Relaxed structures: CdAl4As4S

In CdAl4As4S, every S atom was replaced by Se or Te. Each began in the structure of CdAl4As4S, and the atoms and the lattice relaxed within its symmetry.

CdAl4As4S (R3m), relaxed in AM05 (VASP):
{"group": "R3m", "cell": {"a": 4.035, "c": 49.603}, "sites": [["Al", "3a", 0, 0, 0.1994], ["Al", "3a", 0, 0, 0.4008], ["Al", "3a", 0, 0, 0.5989], ["Al", "3a", 0, 0, 0.8], ["As", "3a", 0, 0, 0.1496], ["As", "3a", 0, 0, 0.549], ["As", "3a", 0, 0, 0.7502], ["As", "3a", 0, 0, 0.9482], ["Cd", "3a", 0, 0, 0.0001], ["S", "3a", 0, 0, 0.355]]}

CdAl4As4Se (R3m), relaxed in PBEsol (our DFT code):
{"group": "R3m", "cell": {"a": 4.046, "c": 50.164}, "sites": [["Al", "3a", 0, 0, 0.1989], ["Al", "3a", 0, 0, 0.4022], ["Al", "3a", 0, 0, 0.5971], ["Al", "3a", 0, 0, 0.8006], ["As", "3a", 0, 0, 0.0533], ["As", "3a", 0, 0, 0.2482], ["As", "3a", 0, 0, 0.4514], ["As", "3a", 0, 0, 0.8498], ["Cd", "3a", 0, 0, 0.0022], ["Se", "3a", 0, 0, 0.645]]}

CdAl4As4Te (R3m), relaxed in PBEsol (our DFT code):
{"group": "R3m", "cell": {"a": 4.085, "c": 51.272}, "sites": [["Al", "3a", 0, 0, 0.1994], ["Al", "3a", 0, 0, 0.4062], ["Al", "3a", 0, 0, 0.596], ["Al", "3a", 0, 0, 0.8027], ["As", "3a", 0, 0, 0.1512], ["As", "3a", 0, 0, 0.5478], ["As", "3a", 0, 0, 0.7545], ["As", "3a", 0, 0, 0.9441], ["Cd", "3a", 0, 0, 0.994], ["Te", "3a", 0, 0, 0.3553]]}

CdAl4As4Te (R3m), relaxed in AM05 (VASP):
{"group": "R3m", "cell": {"a": 4.096, "c": 51.398}, "sites": [["Al", "3a", 0, 0, 0.1973], ["Al", "3a", 0, 0, 0.404], ["Al", "3a", 0, 0, 0.5938], ["Al", "3a", 0, 0, 0.8007], ["As", "3a", 0, 0, 0.0559], ["As", "3a", 0, 0, 0.2455], ["As", "3a", 0, 0, 0.4522], ["As", "3a", 0, 0, 0.8488], ["Cd", "3a", 0, 0, 0.0059], ["Te", "3a", 0, 0, 0.6447]]}

CdAl4As4Se (R3m), held on the lattice of CdAl4As4S, relaxed in r2SCAN (our DFT code):
{"group": "R3m", "cell": {"a": 4.029, "c": 49.663}, "sites": [["Al", "3a", 0, 0, 0.1988], ["Al", "3a", 0, 0, 0.4024], ["Al", "3a", 0, 0, 0.5967], ["Al", "3a", 0, 0, 0.8006], ["As", "3a", 0, 0, 0.0538], ["As", "3a", 0, 0, 0.248], ["As", "3a", 0, 0, 0.4516], ["As", "3a", 0, 0, 0.8498], ["Cd", "3a", 0, 0, 0.0024], ["Se", "3a", 0, 0, 0.6446]]}

CdAl4As4Se (R3m), held on the lattice of CdAl4As4S, relaxed in PBEsol (our DFT code):
{"group": "R3m", "cell": {"a": 4.024, "c": 49.471}, "sites": [["Al", "3a", 0, 0, 0.1995], ["Al", "3a", 0, 0, 0.4031], ["Al", "3a", 0, 0, 0.5979], ["Al", "3a", 0, 0, 0.8012], ["As", "3a", 0, 0, 0.1501], ["As", "3a", 0, 0, 0.5485], ["As", "3a", 0, 0, 0.7518], ["As", "3a", 0, 0, 0.9465], ["Cd", "3a", 0, 0, 0.9978], ["Se", "3a", 0, 0, 0.3549]]}
